Relaxed structures: Fm-3m TiC(100) on Pm-3m Ca3PN(110)

10 cells of TiC(100) on 3 of Ca3PN(110), with [01-3] along [1-10]; the film is strained by +3.0% and −2.9% in the plane and +0.2% along its normal. The learned potential PET-MAD placed the film on the substrate, for up to three pairs of terminations. DFT then relaxed up to 6 Å on each side of the interface, with the rest of the substrate held and the rest of the film rigid, and the same atoms of each slab alone.

The interface (60 C, 63 Ca, 21 N, 21 P and 60 Ti atoms), relaxed in r2SCAN+rVV10:
225
Lattice="0 6.6432 0 -14.0923 0 0 0 0 50.4" pbc="T T F"
Ca -11.749 5.434 7.473
Ca -7.052 5.434 7.473
Ca -2.354 5.434 7.473
Ca -9.398 3.083 8.508
Ca -4.7 3.083 8.508
Ca -0.003 3.083 8.508
N -11.748 3.471 8.534
N -7.05 3.471 8.534
N -2.353 3.471 8.534
P -9.402 6.525 8.819
P -4.705 6.525 8.819
P -0.007 6.525 8.819
Ca -11.744 1.42 9.996
Ca -7.047 1.42 9.996
Ca -2.349 1.42 9.996
Ca -11.744 4.696 10.5
Ca -7.047 4.696 10.5
Ca -2.349 4.696 10.5
Ca -9.395 0.044 11.9
Ca -4.698 0.044 11.9
Ca 0 0.044 11.9
N -11.746 6.624 11.889
N -7.048 6.624 11.889
N -2.351 6.624 11.889
P -9.402 3.273 11.962
P -4.704 3.273 11.962
P -0.007 3.273 11.962
Ca -11.744 1.661 13.544
Ca -7.046 1.661 13.544
Ca -2.349 1.661 13.544
Ca -11.744 4.982 13.544
Ca -7.046 4.982 13.544
Ca -2.349 4.982 13.544
P -9.395 0 15.204
P -4.697 0 15.204
P 0 0 15.204
N -11.744 3.322 15.204
Ca -9.395 3.322 15.204
N -7.046 3.322 15.204
Ca -4.697 3.322 15.204
N -2.349 3.322 15.204
Ca 0 3.322 15.204
Ca -11.744 1.661 16.865
Ca -7.046 1.661 16.865
Ca -2.349 1.661 16.865
Ca -11.744 4.982 16.865
Ca -7.046 4.982 16.865
Ca -2.349 4.982 16.865
N -11.744 0 18.526
Ca -9.395 0 18.526
N -7.046 0 18.526
Ca -4.697 0 18.526
N -2.349 0 18.526
Ca 0 0 18.526
P -9.395 3.322 18.526
P -4.697 3.322 18.526
P 0 3.322 18.526
Ca -11.744 1.661 20.187
Ca -7.046 1.661 20.187
Ca -2.349 1.661 20.187
Ca -11.744 4.982 20.187
Ca -7.046 4.982 20.187
Ca -2.349 4.982 20.187
P -9.395 0 21.847
P -4.697 0 21.847
P 0 0 21.847
N -11.744 3.322 21.847
Ca -9.395 3.322 21.847
N -7.046 3.322 21.847
Ca -4.697 3.322 21.847
N -2.349 3.322 21.847
Ca 0 3.322 21.847
Ca -11.744 1.661 23.508
Ca -7.046 1.661 23.508
Ca -2.349 1.661 23.508
Ca -11.744 4.982 23.508
Ca -7.046 4.982 23.508
Ca -2.349 4.982 23.508
P -4.661 3.301 24.91
P -0.021 3.303 24.939
P -9.398 3.31 25.026
N -2.34 6.613 25.15
Ca -4.679 0.115 25.166
Ca -0.003 0.068 25.174
N -11.749 6.616 25.176
N -7.029 6.614 25.169
Ca -9.391 6.544 25.279
Ca -11.941 4.684 26.64
Ca -6.795 4.663 26.619
Ca -2.38 4.669 26.642
Ca -7.102 1.445 27.128
Ca -11.698 1.466 27.125
Ca -2.29 1.453 27.063
P -4.628 6.536 28.113
P -0.027 6.566 28.163
P -9.386 6.476 28.26
N -6.917 3.399 28.529
N -2.34 3.327 28.581
N -11.814 3.454 28.592
Ca -9.401 3.351 28.844
Ca -4.608 2.664 29.113
Ca -0.017 2.857 29.14
Ca -2.377 5.39 29.6
Ca -6.793 5.47 29.599
Ca -11.898 5.56 29.588
C -0.074 3.041 32.012
C -1.515 0.381 32.078
C -11.333 1.693 32.141
C -4.344 1.762 32.069
C -9.932 4.363 32.08
C -2.921 4.418 32.074
C -12.735 5.693 32.087
C -5.767 5.716 32.111
C -8.52 0.391 32.174
Ti -13.455 1.037 32.208
Ti -2.214 2.405 32.152
C -7.146 3.065 32.17
Ti -12.028 3.677 32.207
Ti -6.45 1.079 32.267
Ti -9.227 2.375 32.285
Ti -5.051 3.738 32.285
Ti -0.759 5.048 32.26
Ti -10.602 6.376 32.285
Ti -3.646 6.402 32.254
Ti -7.859 5.038 32.35
Ti -1.495 0.408 34.319
C -13.476 1.056 34.276
C -6.421 1.066 34.325
Ti -11.363 1.719 34.349
Ti -4.308 1.737 34.347
C -9.246 2.388 34.332
C -2.196 2.396 34.259
Ti -0.083 3.043 34.325
C -12.061 3.708 34.291
C -5.012 3.728 34.317
Ti -2.898 4.384 34.331
C -0.781 5.042 34.286
Ti -12.757 5.698 34.335
C -10.65 6.365 34.324
C -3.614 6.387 34.297
Ti -8.538 0.398 34.386
Ti -7.133 3.052 34.386
Ti -9.961 4.371 34.378
C -7.841 5.045 34.357
Ti -5.72 5.724 34.372
C -8.54 0.397 36.487
C -1.493 0.398 36.456
Ti -13.475 1.057 36.48
Ti -6.419 1.064 36.499
C -11.364 1.721 36.474
C -4.304 1.73 36.467
Ti -9.25 2.387 36.502
Ti -2.193 2.392 36.477
C -7.126 3.054 36.485
C -0.085 3.052 36.454
Ti -12.071 3.713 36.487
Ti -5.007 3.722 36.495
C -9.954 4.379 36.477
C -2.896 4.385 36.459
Ti -7.834 5.047 36.508
Ti -0.787 5.047 36.481
C -12.771 5.709 36.464
C -5.716 5.714 36.477
Ti -10.662 6.374 36.497
Ti -3.597 6.379 36.486
Ti -8.539 0.397 38.639
Ti -1.493 0.397 38.639
C -13.471 1.06 38.648
C -6.425 1.06 38.648
Ti -11.358 1.726 38.639
Ti -4.311 1.726 38.639
C -9.243 2.389 38.648
C -2.197 2.389 38.648
Ti -7.13 3.054 38.639
Ti -0.084 3.054 38.639
C -12.062 3.717 38.648
C -5.016 3.717 38.648
Ti -9.948 4.383 38.639
Ti -2.902 4.383 38.639
C -7.834 5.046 38.648
C -0.788 5.046 38.648
Ti -12.767 5.712 38.639
Ti -5.721 5.712 38.639
C -10.652 6.375 38.648
C -3.606 6.375 38.648
C -8.541 0.396 40.801
C -1.495 0.396 40.801
Ti -13.47 1.062 40.783
Ti -6.424 1.062 40.783
C -11.36 1.725 40.801
C -4.313 1.725 40.801
Ti -9.242 2.391 40.783
Ti -2.196 2.391 40.783
C -7.132 3.054 40.801
C -0.086 3.054 40.801
Ti -12.061 3.72 40.783
Ti -5.015 3.72 40.783
C -9.95 4.382 40.801
C -2.904 4.382 40.801
Ti -7.833 5.048 40.783
Ti -0.787 5.048 40.783
C -12.769 5.711 40.801
C -5.723 5.711 40.801
Ti -10.652 6.377 40.783
Ti -3.606 6.377 40.783
Ti -8.539 0.397 42.874
Ti -1.493 0.397 42.874
Ti -11.357 1.726 42.874
Ti -4.311 1.726 42.874
Ti -7.13 3.055 42.874
Ti -0.084 3.055 42.874
Ti -9.948 4.383 42.874
Ti -2.902 4.383 42.874
Ti -12.767 5.712 42.874
Ti -5.721 5.712 42.874
C -13.471 1.062 42.974
C -6.425 1.062 42.974
C -9.244 2.39 42.974
C -2.198 2.39 42.974
C -12.062 3.719 42.974
C -5.016 3.719 42.974
C -7.834 5.048 42.974
C -0.788 5.048 42.974
C -10.653 6.376 42.974
C -3.607 6.376 42.974

The strained slab of Fm-3m TiC(100) alone (60 C and 60 Ti atoms), relaxed in r2SCAN+rVV10:
120
Lattice="0 6.6432 0 -14.0923 0 0 0 0 24" pbc="T T F"
C -8.526 0.399 6.575
C -1.48 0.399 6.575
C -11.345 1.727 6.574
C -4.298 1.727 6.575
C -7.117 3.056 6.575
C -0.071 3.056 6.575
C -9.935 4.385 6.575
C -2.889 4.385 6.575
C -12.754 5.713 6.575
C -5.708 5.713 6.575
Ti -13.458 1.063 6.679
Ti -6.412 1.063 6.679
Ti -9.23 2.392 6.679
Ti -2.184 2.392 6.679
Ti -12.048 3.72 6.679
Ti -5.002 3.72 6.679
Ti -7.821 5.049 6.679
Ti -0.775 5.049 6.679
Ti -10.639 6.378 6.679
Ti -3.593 6.378 6.679
Ti -8.525 0.399 8.784
Ti -1.479 0.399 8.784
C -13.458 1.063 8.751
C -6.412 1.063 8.751
Ti -11.344 1.727 8.784
Ti -4.298 1.727 8.784
C -9.23 2.392 8.751
C -2.184 2.392 8.751
Ti -7.116 3.056 8.784
Ti -0.07 3.056 8.784
C -12.049 3.72 8.751
C -5.002 3.72 8.751
Ti -9.935 4.385 8.784
Ti -2.889 4.385 8.784
C -7.821 5.049 8.751
C -0.775 5.049 8.751
Ti -12.753 5.713 8.784
Ti -5.707 5.713 8.784
C -10.639 6.377 8.751
C -3.593 6.378 8.751
C -8.525 0.398 10.91
C -1.479 0.398 10.91
Ti -13.458 1.063 10.928
Ti -6.411 1.063 10.928
C -11.344 1.727 10.91
C -4.298 1.727 10.91
Ti -9.23 2.391 10.928
Ti -2.184 2.391 10.928
C -7.116 3.055 10.91
C -0.07 3.055 10.91
Ti -12.048 3.72 10.928
Ti -5.002 3.72 10.928
C -9.935 4.384 10.91
C -2.889 4.384 10.91
Ti -7.821 5.049 10.928
Ti -0.774 5.048 10.928
C -12.753 5.713 10.91
C -5.707 5.713 10.91
Ti -10.639 6.377 10.928
Ti -3.593 6.377 10.928
Ti -8.525 0.399 13.079
Ti -1.479 0.399 13.079
C -13.457 1.062 13.087
C -6.411 1.062 13.087
Ti -11.344 1.727 13.079
Ti -4.298 1.727 13.079
C -9.229 2.39 13.087
C -2.183 2.39 13.087
Ti -7.116 3.056 13.079
Ti -0.07 3.056 13.079
C -12.048 3.719 13.087
C -5.002 3.719 13.087
Ti -9.935 4.385 13.079
Ti -2.888 4.385 13.079
C -7.82 5.048 13.087
C -0.774 5.048 13.087
Ti -12.753 5.713 13.079
Ti -5.707 5.713 13.079
C -10.639 6.376 13.087
C -3.593 6.376 13.087
C -8.527 0.398 15.241
C -1.481 0.398 15.241
Ti -13.456 1.064 15.223
Ti -6.41 1.064 15.223
C -11.346 1.726 15.241
C -4.3 1.726 15.241
Ti -9.229 2.392 15.223
Ti -2.183 2.392 15.223
C -7.118 3.055 15.241
C -0.072 3.055 15.241
Ti -12.047 3.721 15.223
Ti -5.001 3.721 15.223
C -9.937 4.383 15.241
C -2.89 4.383 15.241
Ti -7.82 5.05 15.223
Ti -0.773 5.05 15.223
C -12.755 5.712 15.241
C -5.709 5.712 15.241
Ti -10.638 6.378 15.223
Ti -3.592 6.378 15.223
Ti -8.525 0.399 17.314
Ti -1.479 0.399 17.314
Ti -11.344 1.727 17.314
Ti -4.298 1.727 17.314
Ti -7.116 3.056 17.314
Ti -0.07 3.056 17.314
Ti -9.934 4.385 17.314
Ti -2.888 4.385 17.314
Ti -12.753 5.713 17.314
Ti -5.707 5.713 17.314
C -13.458 1.063 17.414
C -6.411 1.063 17.414
C -9.23 2.392 17.414
C -2.184 2.392 17.414
C -12.048 3.72 17.414
C -5.002 3.72 17.414
C -7.821 5.049 17.414
C -0.774 5.049 17.414
C -10.639 6.378 17.414
C -3.593 6.378 17.414
